Relaxed structures: Pmmn Cu3Al(001) on Cmcm HfGe2(010)

4 cells of Cu3Al(001) on 6 of HfGe2(010), with [100] along [201]; the film is strained by +3.6% and −4.0% in the plane and +0.8% along its normal. The learned potential PET-MAD placed the film on the substrate, for up to three pairs of terminations. DFT then relaxed up to 6 Å on each side of the interface, with the rest of the substrate held and the rest of the film rigid, and the same atoms of each slab alone.

The interface (24 Al, 72 Cu, 48 Ge and 24 Hf atoms), relaxed in r2SCAN+rVV10:
168
Lattice="3.7328 7.5595 0 -7.4656 7.5595 0 0 0 40.32" pbc="T T F"
Ge 0.933 1.896 6.949
Ge -2.8 5.676 6.949
Ge 0.933 5.676 6.949
Ge -2.8 9.456 6.949
Ge 0.933 9.456 6.949
Ge -2.8 13.235 6.949
Ge -0.93 3.79 6.968
Ge -4.663 7.57 6.968
Ge -0.93 7.57 6.968
Ge 2.803 7.57 6.968
Ge -4.663 11.35 6.968
Ge -0.93 11.35 6.968
Hf -0.933 1.889 9.257
Hf -4.666 5.669 9.257
Hf -0.933 5.669 9.257
Hf 2.8 5.669 9.257
Hf -4.666 9.449 9.257
Hf -0.933 9.449 9.257
Ge -2.8 3.778 9.618
Ge 0.933 3.778 9.618
Ge -6.532 7.558 9.618
Ge -2.8 7.558 9.618
Ge 0.933 7.558 9.618
Ge -2.8 11.338 9.618
Ge -0.933 3.78 11.511
Ge -4.666 7.56 11.511
Ge -0.933 7.56 11.511
Ge 2.8 7.56 11.511
Ge -4.666 11.339 11.511
Ge -0.933 11.339 11.511
Hf 0.933 1.89 12.207
Hf -2.8 5.67 12.207
Hf 0.933 5.67 12.207
Hf -2.8 9.449 12.207
Hf 0.933 9.449 12.207
Hf -2.8 13.229 12.207
Ge -0.933 1.89 14.365
Ge -2.8 3.78 14.357
Ge 0.933 3.78 14.357
Ge -4.666 5.67 14.365
Ge -0.933 5.67 14.365
Ge 2.8 5.67 14.365
Ge -6.532 7.559 14.357
Ge -2.8 7.56 14.357
Ge 0.933 7.56 14.357
Ge -4.666 9.449 14.365
Ge -0.933 9.449 14.365
Ge -2.8 11.339 14.357
Hf -0.932 3.781 16.509
Hf -0.933 7.521 16.49
Hf -4.668 7.558 16.501
Hf 2.796 7.599 16.491
Hf -0.942 11.329 16.502
Hf -4.663 11.359 16.5
Ge -2.88 5.658 17.329
Ge 1.003 5.687 17.292
Ge -2.796 9.437 17.273
Ge 0.854 9.439 17.29
Ge -6.449 9.46 17.333
Ge -2.81 13.253 17.283
Ge -0.959 1.827 18.897
Ge -0.915 5.738 18.919
Hf -2.829 11.346 19.279
Hf -6.562 7.467 19.409
Hf -2.781 7.654 19.376
Ge 2.714 5.612 19.494
Ge -0.89 9.54 19.491
Hf 0.837 3.721 19.571
Hf -2.711 3.839 19.564
Hf 0.914 7.581 19.683
Ge -4.647 5.659 19.8
Ge -4.7 9.453 19.808
Cu -0.72 1.542 21.345
Cu -1.246 6.11 21.361
Cu 1.149 5.365 21.628
Cu 0.62 9.831 21.643
Cu -1.618 10.917 21.629
Cu -4.07 11.842 21.625
Cu -3.627 7.003 21.76
Cu -5.824 8.232 21.781
Cu -0.985 3.82 22.175
Al 3.199 6.799 22.235
Al -1.429 8.412 22.241
Cu -3.666 9.479 22.24
Cu -2.03 13.295 22.219
Al 1.319 2.998 22.415
Al -3.286 4.662 22.39
Cu 0.886 7.597 22.452
Al -1.87 1.958 23.759
Cu 2.315 4.864 23.828
Al -0.099 5.689 23.753
Cu -2.381 6.622 23.845
Cu -0.545 10.355 23.83
Al -2.848 11.39 23.79
Cu 0.407 1.035 23.858
Al -4.718 7.608 23.889
Cu -4.496 5.22 24.549
Cu 0.173 3.39 24.626
Cu -2.146 4.265 24.619
Cu 2.064 7.176 24.629
Cu -0.297 8.036 24.626
Cu -2.618 9.009 24.588
Cu -4.936 9.997 24.559
Cu -3.08 13.766 24.585
Cu -0.75 1.481 26.049
Cu 1.123 5.264 26.02
Cu -1.222 6.174 26.043
Cu -3.548 7.12 26.044
Cu -5.888 8.096 26.047
Cu 0.64 9.952 26.021
Cu -1.676 10.911 26.026
Cu -4.023 11.867 26.027
Cu -0.985 3.829 26.841
Cu 0.882 7.609 26.841
Cu -3.784 9.498 26.841
Cu -1.918 13.278 26.841
Al 1.348 2.883 26.858
Al -3.318 4.773 26.858
Al 3.215 6.662 26.858
Al -1.451 8.552 26.858
Cu 0.415 0.993 28.286
Cu 2.281 4.773 28.286
Al -0.051 5.717 28.271
Cu -2.385 6.662 28.286
Al -4.717 7.607 28.271
Al 1.815 9.497 28.271
Cu -0.519 10.442 28.286
Al -2.851 11.387 28.271
Cu 0.182 3.358 29.066
Cu -2.15 4.295 29.066
Cu -4.484 5.248 29.066
Cu 2.048 7.138 29.066
Cu -0.283 8.075 29.066
Cu -2.618 9.028 29.066
Cu -4.949 9.965 29.066
Cu -3.083 13.744 29.066
Cu -0.757 1.467 30.512
Cu 1.11 5.247 30.512
Cu -1.208 6.184 30.514
Cu -3.556 7.137 30.512
Cu -5.874 8.073 30.514
Cu 0.658 9.963 30.514
Cu -1.69 10.916 30.512
Cu -4.008 11.853 30.514
Cu -0.985 3.825 31.248
Cu 0.881 7.604 31.248
Cu -3.785 9.494 31.248
Cu -1.918 13.274 31.248
Al 1.348 2.882 31.262
Al -3.318 4.772 31.262
Al 3.214 6.661 31.262
Al -1.452 8.551 31.262
Cu 0.418 0.986 32.773
Cu 2.284 4.766 32.773
Cu -2.382 6.656 32.773
Cu -0.515 10.436 32.773
Al -0.048 5.711 32.864
Al -4.713 7.601 32.864
Al 1.819 9.491 32.864
Al -2.847 11.38 32.864
Cu 0.187 3.336 33.421
Cu -2.151 4.305 33.418
Cu -4.479 5.226 33.421
Cu 2.054 7.116 33.421
Cu -0.285 8.085 33.418
Cu -2.612 9.006 33.421
Cu -4.951 9.975 33.418
Cu -3.084 13.754 33.418

The strained slab of Pmmn Cu3Al(001) alone (24 Al and 72 Cu atoms), relaxed in r2SCAN+rVV10:
96
Lattice="3.7328 7.5595 0 -7.4656 7.5595 0 0 0 25.6" pbc="T T F"
Cu -0.766 1.487 6.917
Cu 1.1 5.267 6.917
Cu -1.218 6.187 6.917
Cu -3.566 7.157 6.917
Cu -5.884 8.077 6.917
Cu 0.649 9.967 6.917
Cu -1.7 10.937 6.917
Cu -4.018 11.857 6.917
Al 1.341 2.892 7.487
Al -3.325 4.782 7.487
Al 3.208 6.672 7.487
Al -1.458 8.562 7.487
Cu -0.992 3.837 7.55
Cu 0.875 7.617 7.55
Cu -3.792 9.507 7.55
Cu -1.925 13.287 7.55
Cu 0.407 1.004 9.091
Cu 2.273 4.783 9.091
Al -0.059 5.728 9.059
Cu -2.393 6.673 9.091
Al -4.725 7.618 9.059
Al 1.807 9.508 9.059
Cu -0.526 10.453 9.091
Al -2.859 11.398 9.059
Cu 0.175 3.364 9.831
Cu -2.159 4.313 9.831
Cu -4.491 5.254 9.831
Cu 2.041 7.144 9.831
Cu -0.293 8.093 9.831
Cu -2.625 9.034 9.831
Cu -4.959 9.983 9.831
Cu -3.093 13.762 9.831
Cu -0.756 1.475 11.282
Cu 1.11 5.255 11.282
Cu -1.229 6.203 11.282
Cu -3.556 7.145 11.282
Cu -5.895 8.093 11.282
Cu 0.638 9.983 11.282
Cu -1.69 10.925 11.282
Cu -4.028 11.873 11.282
Al 1.34 2.894 12.093
Cu -0.993 3.84 12.076
Al -3.326 4.784 12.093
Cu -5.659 5.73 12.076
Al 3.207 6.674 12.093
Cu 0.874 7.62 12.076
Al -1.459 8.563 12.093
Cu -3.792 9.51 12.076
Cu 0.406 1.004 13.521
Al -1.925 1.949 13.506
Cu 2.273 4.784 13.521
Al -0.059 5.729 13.506
Cu -2.393 6.674 13.521
Al -4.725 7.619 13.506
Cu -0.527 10.453 13.521
Al -2.859 11.398 13.506
Cu 0.174 3.369 14.301
Cu -2.158 4.306 14.301
Cu -4.492 5.259 14.301
Cu 2.04 7.149 14.301
Cu -0.291 8.086 14.301
Cu -2.626 9.039 14.301
Cu -4.957 9.976 14.301
Cu -3.091 13.756 14.301
Cu -0.765 1.478 15.747
Cu 1.102 5.258 15.747
Cu -1.216 6.195 15.748
Cu -3.564 7.148 15.747
Cu -5.882 8.085 15.748
Cu 0.65 9.975 15.748
Cu -1.698 10.928 15.747
Cu -4.016 11.864 15.748
Al 1.34 2.893 16.497
Cu -0.993 3.836 16.483
Al -3.326 4.783 16.497
Al 3.206 6.673 16.497
Cu 0.873 7.616 16.483
Al -1.46 8.562 16.497
Cu -3.793 9.505 16.483
Cu -1.926 13.285 16.483
Cu 0.41 0.997 18.008
Cu 2.276 4.777 18.008
Cu -2.39 6.667 18.008
Cu -0.523 10.447 18.008
Al -0.056 5.722 18.099
Al -4.722 7.612 18.099
Al 1.811 9.502 18.099
Al -2.855 11.392 18.099
Cu 0.179 3.347 18.656
Cu -2.159 4.316 18.653
Cu -4.487 5.237 18.656
Cu 2.046 7.127 18.656
Cu -0.293 8.096 18.653
Cu -2.62 9.017 18.656
Cu -4.959 9.986 18.653
Cu -3.093 13.766 18.653

The interface (24 Al, 72 Cu, 48 Ge and 24 Hf atoms), relaxed in r2SCAN+rVV10:
168
Lattice="3.7328 7.5595 0 -7.4656 7.5595 0 0 0 40.32" pbc="T T F"
Ge 0.933 1.896 6.917
Ge -0.93 3.79 6.936
Ge -2.8 5.676 6.917
Ge 0.933 5.676 6.917
Ge -4.663 7.57 6.936
Ge -0.93 7.57 6.936
Ge 2.803 7.57 6.936
Ge -2.8 9.456 6.917
Ge 0.933 9.456 6.917
Ge -4.663 11.35 6.936
Ge -0.93 11.35 6.936
Ge -2.8 13.235 6.917
Hf -0.933 1.889 9.225
Hf -4.666 5.669 9.225
Hf -0.933 5.669 9.225
Hf 2.8 5.669 9.225
Hf -4.666 9.449 9.225
Hf -0.933 9.449 9.225
Ge -2.8 3.778 9.586
Ge 0.933 3.778 9.586
Ge -6.532 7.558 9.586
Ge -2.8 7.558 9.586
Ge 0.933 7.558 9.586
Ge -2.8 11.338 9.586
Ge -0.933 3.78 11.48
Ge -4.666 7.56 11.48
Ge -0.933 7.56 11.48
Ge 2.8 7.56 11.48
Ge -4.666 11.339 11.48
Ge -0.933 11.339 11.48
Hf 0.933 1.89 12.176
Hf -2.8 5.67 12.176
Hf 0.933 5.67 12.176
Hf -2.8 9.449 12.176
Hf 0.933 9.449 12.176
Hf -2.8 13.229 12.176
Ge -0.933 1.89 14.334
Ge -2.8 3.78 14.325
Ge 0.933 3.78 14.325
Ge -4.666 5.67 14.334
Ge -0.933 5.67 14.334
Ge 2.8 5.67 14.334
Ge -6.532 7.559 14.325
Ge -2.8 7.56 14.325
Ge 0.933 7.56 14.325
Ge -4.666 9.449 14.334
Ge -0.933 9.449 14.334
Ge -2.8 11.339 14.325
Hf -0.899 3.727 16.475
Hf -4.649 7.523 16.454
Hf -0.913 7.541 16.468
Hf 2.765 7.62 16.471
Hf -4.683 11.353 16.468
Hf -0.953 11.375 16.455
Ge -2.734 5.628 17.178
Ge -2.8 9.449 17.236
Ge -2.874 13.271 17.186
Ge 0.946 5.672 17.256
Ge -6.395 9.419 17.346
Ge 0.793 9.482 17.344
Ge -0.941 1.884 18.817
Ge -4.667 5.673 18.951
Ge -0.84 5.685 19.188
Hf -2.694 7.62 19.221
Hf -2.909 11.286 19.226
Ge 2.695 5.652 19.282
Hf -2.74 3.861 19.532
Hf -6.597 7.48 19.505
Hf 0.949 3.648 19.605
Hf 0.903 7.679 19.622
Ge -4.63 9.349 19.926
Ge -0.97 9.551 19.892
Al -0.923 1.853 21.472
Cu -1.469 6.547 21.511
Cu -4.131 12.235 21.549
Al 0.94 5.635 21.677
Al -3.86 7.43 21.744
Cu -6.062 8.611 21.79
Cu 0.481 10.192 21.778
Al -1.729 11.365 21.757
Cu -1.145 4.146 22.237
Cu 3.033 7.109 22.23
Cu -3.412 5.083 22.321
Cu -5.911 6.153 22.305
Cu -1.655 8.848 22.347
Cu 1.165 3.346 22.424
Cu 0.725 7.906 22.434
Cu -3.91 9.934 22.369
Cu 2.165 5.215 23.794
Cu -0.29 6.04 23.791
Cu -2.558 7.019 23.843
Cu 0.212 1.392 23.864
Cu -2.062 2.301 23.859
Cu -4.897 8.03 23.89
Cu -0.685 10.766 23.889
Cu -3.027 11.786 23.851
Cu -4.66 5.621 24.525
Cu -0.001 3.744 24.621
Al -2.321 4.657 24.611
Cu 1.887 7.51 24.624
Al -0.452 8.411 24.621
Cu -2.788 9.4 24.598
Al -5.129 10.394 24.617
Al -3.261 14.15 24.606
Al 0.94 5.626 26.037
Al -0.926 1.846 26.083
Cu -1.391 6.555 26.079
Al -3.726 7.495 26.064
Cu -6.052 8.472 26.08
Cu 0.468 10.336 26.081
Al -1.857 11.312 26.065
Cu -4.195 12.254 26.078
Cu 1.173 3.263 26.876
Cu -1.158 4.207 26.877
Cu -3.493 5.153 26.876
Cu -5.824 6.096 26.877
Cu 3.039 7.043 26.876
Cu 0.709 7.986 26.877
Cu -1.626 8.932 26.876
Cu -3.957 9.876 26.877
Cu 0.243 1.373 28.289
Cu -2.093 2.318 28.289
Cu 2.109 5.153 28.289
Cu -0.227 6.097 28.289
Cu -2.557 7.043 28.289
Cu -4.893 7.987 28.289
Cu -0.69 10.822 28.289
Cu -3.026 11.767 28.289
Cu 0.007 3.735 29.073
Al -2.326 4.681 29.073
Cu -4.659 5.624 29.073
Cu 1.873 7.514 29.073
Al -0.46 8.46 29.073
Cu -2.793 9.404 29.073
Al -5.126 10.35 29.073
Al -3.259 14.13 29.073
Al -0.925 1.844 30.52
Al 0.941 5.623 30.52
Cu -1.392 6.568 30.541
Al -3.725 7.513 30.52
Cu -6.058 8.458 30.541
Cu 0.475 10.348 30.541
Al -1.859 11.293 30.52
Cu -4.191 12.238 30.541
Cu 1.174 3.26 31.28
Cu -1.158 4.204 31.279
Cu -3.492 5.15 31.28
Cu -5.824 6.094 31.279
Cu 3.041 7.04 31.28
Cu 0.709 7.984 31.279
Cu -1.625 8.93 31.28
Cu -3.957 9.874 31.279
Cu 0.24 1.372 32.787
Cu -2.087 2.315 32.789
Cu 2.106 5.151 32.787
Cu -0.22 6.094 32.789
Cu -2.56 7.041 32.787
Cu -4.886 7.984 32.789
Cu -0.694 10.821 32.787
Cu -3.02 11.764 32.789
Cu 0.008 3.734 33.436
Cu -4.658 5.624 33.436
Cu 1.875 7.513 33.436
Cu -2.791 9.403 33.436
Al -2.324 4.679 33.485
Al -0.458 8.459 33.485
Al -5.124 10.349 33.485
Al -3.258 14.128 33.485

The strained slab of Pmmn Cu3Al(001) alone (24 Al and 72 Cu atoms), relaxed in r2SCAN+rVV10:
96
Lattice="3.7328 7.5595 0 -7.4656 7.5595 0 0 0 25.6" pbc="T T F"
Al -0.927 1.845 6.88
Al 0.94 5.625 6.88
Cu -1.394 6.57 6.933
Al -3.727 7.515 6.88
Cu -6.06 8.46 6.933
Cu 0.473 10.35 6.933
Al -1.86 11.295 6.88
Cu -4.193 12.239 6.933
Cu 1.17 3.264 7.566
Cu -1.158 4.206 7.566
Cu -3.496 5.154 7.566
Cu -5.824 6.096 7.566
Cu 3.037 7.044 7.566
Cu 0.708 7.986 7.566
Cu -1.629 8.934 7.566
Cu -3.958 9.875 7.566
Cu 0.24 1.374 9.075
Cu -2.095 2.316 9.074
Cu 2.107 5.153 9.075
Cu -0.228 6.095 9.074
Cu -2.559 7.043 9.075
Cu -4.894 7.985 9.074
Cu -0.693 10.823 9.075
Cu -3.028 11.765 9.074
Cu 0.006 3.735 9.814
Al -2.327 4.679 9.832
Cu -4.66 5.624 9.814
Cu 1.872 7.514 9.814
Al -0.461 8.459 9.832
Cu -2.794 9.404 9.814
Al -5.127 10.349 9.832
Al -3.26 14.129 9.832
Al -0.927 1.845 11.289
Al 0.939 5.625 11.289
Cu -1.394 6.569 11.296
Al -3.727 7.515 11.289
Cu -6.06 8.459 11.296
Cu 0.472 10.349 11.296
Al -1.861 11.294 11.289
Cu -4.194 12.239 11.296
Cu 1.171 3.263 12.093
Cu -1.159 4.207 12.094
Cu -3.495 5.153 12.093
Cu -5.825 6.097 12.094
Cu 3.038 7.043 12.093
Cu 0.707 7.987 12.094
Cu -1.628 8.932 12.093
Cu -3.959 9.876 12.094
Cu 0.241 1.373 13.506
Cu -2.095 2.318 13.506
Cu 2.107 5.153 13.506
Cu -0.228 6.098 13.506
Cu -2.558 7.043 13.506
Cu -4.894 7.987 13.506
Cu -0.692 10.822 13.506
Cu -3.028 11.767 13.506
Cu 0.005 3.735 14.29
Al -2.328 4.681 14.29
Cu -4.661 5.625 14.29
Cu 1.872 7.514 14.29
Al -0.461 8.461 14.29
Cu -2.794 9.404 14.29
Al -5.128 10.35 14.29
Al -3.261 14.13 14.29
Al -0.927 1.844 15.737
Al 0.939 5.623 15.737
Al -3.727 7.513 15.737
Al -1.86 11.293 15.737
Cu -1.394 6.568 15.758
Cu -6.06 8.458 15.758
Cu 0.473 10.348 15.758
Cu -4.193 12.238 15.758
Cu 1.172 3.26 16.497
Cu -1.159 4.204 16.495
Cu -3.494 5.15 16.497
Cu -5.825 6.094 16.495
Cu 3.039 7.04 16.497
Cu 0.707 7.984 16.495
Cu -1.627 8.93 16.497
Cu -3.959 9.874 16.495
Cu 0.238 1.372 18.004
Cu -2.089 2.315 18.006
Cu 2.104 5.151 18.004
Cu -0.222 6.095 18.006
Cu -2.562 7.041 18.004
Cu -4.888 7.984 18.006
Cu -0.695 10.821 18.004
Cu -3.022 11.764 18.006
Cu 0.006 3.734 18.653
Al -2.326 4.679 18.701
Cu -4.66 5.624 18.653
Cu 1.873 7.513 18.653
Al -0.46 8.459 18.701
Cu -2.793 9.403 18.653
Al -5.126 10.349 18.701
Al -3.259 14.128 18.701

The interface (24 Al, 72 Cu, 48 Ge and 24 Hf atoms), relaxed in r2SCAN+rVV10:
168
Lattice="3.7328 7.5595 0 -7.4656 7.5595 0 0 0 40.32" pbc="T T F"
Ge -2.8 5.667 7.045
Ge 0.933 5.667 7.045
Ge -6.532 9.447 7.045
Ge -2.8 9.447 7.045
Ge 0.933 9.447 7.045
Ge -2.8 13.226 7.045
Hf -0.936 3.778 7.205
Hf -4.669 7.557 7.205
Hf -0.936 7.557 7.205
Hf 2.797 7.557 7.205
Hf -4.669 11.337 7.205
Hf -0.936 11.337 7.205
Ge -0.935 1.887 9.175
Ge -4.667 5.667 9.175
Ge -0.935 5.667 9.175
Ge 2.798 5.667 9.175
Ge -4.667 9.447 9.175
Ge -0.935 9.447 9.175
Hf -2.799 3.775 9.899
Hf 0.934 3.775 9.899
Hf -6.532 7.555 9.899
Hf -2.799 7.555 9.899
Hf 0.934 7.555 9.899
Hf -2.799 11.335 9.899
Ge 0.933 1.89 12.029
Ge -0.933 3.78 12.037
Ge -2.8 5.67 12.029
Ge 0.933 5.67 12.029
Ge -4.666 7.56 12.037
Ge -0.933 7.56 12.037
Ge 2.8 7.56 12.037
Ge -2.8 9.449 12.029
Ge 0.933 9.449 12.029
Ge -4.666 11.339 12.037
Ge -0.933 11.339 12.037
Ge -2.8 13.229 12.029
Hf -0.933 1.89 14.186
Hf -4.666 5.67 14.186
Hf -0.933 5.67 14.186
Hf 2.8 5.67 14.186
Hf -4.666 9.449 14.186
Hf -0.933 9.449 14.186
Ge -2.8 3.78 14.882
Ge 0.933 3.78 14.882
Ge -6.532 7.559 14.882
Ge -2.8 7.56 14.882
Ge 0.933 7.56 14.882
Ge -2.8 11.339 14.882
Ge -0.935 3.792 16.675
Ge -4.689 7.555 16.694
Ge -0.939 7.58 16.659
Ge 2.806 7.565 16.698
Ge -4.691 11.342 16.706
Ge -0.931 11.322 16.685
Hf -2.81 5.672 17.331
Hf 0.927 5.7 17.303
Hf -2.841 9.444 17.325
Hf 0.962 9.445 17.322
Hf -2.834 13.211 17.308
Hf 0.934 1.902 17.37
Ge -0.963 9.387 19.347
Ge -4.665 5.589 19.429
Ge -1 5.769 19.419
Ge -6.481 7.514 19.383
Ge -2.753 11.345 19.387
Ge -0.883 1.892 19.522
Ge 0.794 3.872 19.473
Ge -2.864 7.597 19.482
Ge 2.789 5.706 19.56
Ge 0.878 7.558 19.557
Ge -2.856 3.69 19.734
Ge -4.686 9.551 19.736
Cu -4.925 7.117 21.328
Cu 0.173 0.487 21.54
Cu -2.515 6.171 21.486
Cu -5.366 11.791 21.465
Cu -0.249 5.104 21.569
Cu 1.6 8.945 21.558
Cu -0.73 9.951 21.614
Cu -3.053 10.868 21.654
Cu -2.426 3.785 22.209
Cu -0.411 7.538 22.169
Al -2.761 8.496 22.231
Cu -5.11 9.431 22.219
Al -1.014 12.352 22.204
Cu -3.352 13.24 22.224
Al -0.025 2.794 22.283
Al 1.839 6.574 22.26
Cu -3.76 6.625 23.636
Cu 0.904 4.714 23.722
Al -1.433 5.659 23.706
Al -6.069 7.546 23.672
Cu 2.773 8.453 23.73
Al -4.251 11.334 23.747
Al 0.458 9.44 23.752
Cu -1.877 10.406 23.753
Cu 1.149 2.328 24.493
Cu -1.209 3.298 24.479
Cu -3.539 4.272 24.487
Cu 3.005 6.127 24.523
Cu 0.673 7.067 24.509
Cu -1.638 8.013 24.472
Cu -3.974 8.961 24.49
Cu -2.146 12.769 24.485
Cu 0.217 0.454 25.922
Cu 2.047 4.239 25.933
Cu -0.27 5.183 25.921
Cu -2.602 6.146 25.908
Cu -4.913 7.069 25.904
Cu 1.63 8.955 25.935
Cu -0.733 9.91 25.926
Cu -3.051 10.863 25.927
Al -0.027 2.821 26.743
Cu -2.36 3.768 26.726
Al 1.84 6.601 26.743
Cu -0.493 7.547 26.726
Al -2.826 8.491 26.743
Cu -5.159 9.437 26.726
Al -0.96 12.271 26.743
Cu -3.293 13.217 26.726
Cu 0.906 4.711 28.171
Al -1.426 5.656 28.156
Cu -3.76 6.601 28.171
Al -6.092 7.546 28.156
Cu 2.772 8.491 28.171
Al 0.44 9.436 28.156
Cu -1.894 10.381 28.171
Al -4.226 11.326 28.156
Cu 1.141 2.344 28.951
Cu -1.194 3.297 28.951
Cu -3.525 4.234 28.951
Cu 3.007 6.124 28.951
Cu 0.673 7.077 28.951
Cu -1.659 8.014 28.951
Cu -3.993 8.966 28.951
Cu -2.127 12.746 28.951
Cu 0.216 0.453 30.399
Cu 2.083 4.233 30.399
Cu -0.265 5.185 30.397
Cu -2.583 6.122 30.399
Cu -4.931 7.075 30.397
Cu 1.601 8.965 30.397
Cu -0.717 9.902 30.399
Cu -3.065 10.855 30.397
Al -0.027 2.82 31.147
Cu -2.36 3.763 31.133
Al 1.839 6.6 31.147
Cu -0.494 7.543 31.133
Al -2.827 8.49 31.147
Cu -5.16 9.433 31.133
Al -0.961 12.27 31.147
Cu -3.293 13.213 31.133
Cu 0.909 4.705 32.658
Al -1.423 5.649 32.749
Cu -3.757 6.595 32.658
Al -6.089 7.539 32.749
Cu 2.776 8.484 32.658
Al 0.444 9.429 32.749
Cu -1.89 10.374 32.658
Al -4.222 11.319 32.749
Cu 1.139 2.354 33.303
Cu -1.188 3.275 33.306
Cu -3.526 4.244 33.303
Cu 3.006 6.134 33.303
Cu 0.679 7.054 33.306
Cu -1.66 8.024 33.303
Cu -3.987 8.944 33.306
Cu -2.121 12.724 33.306
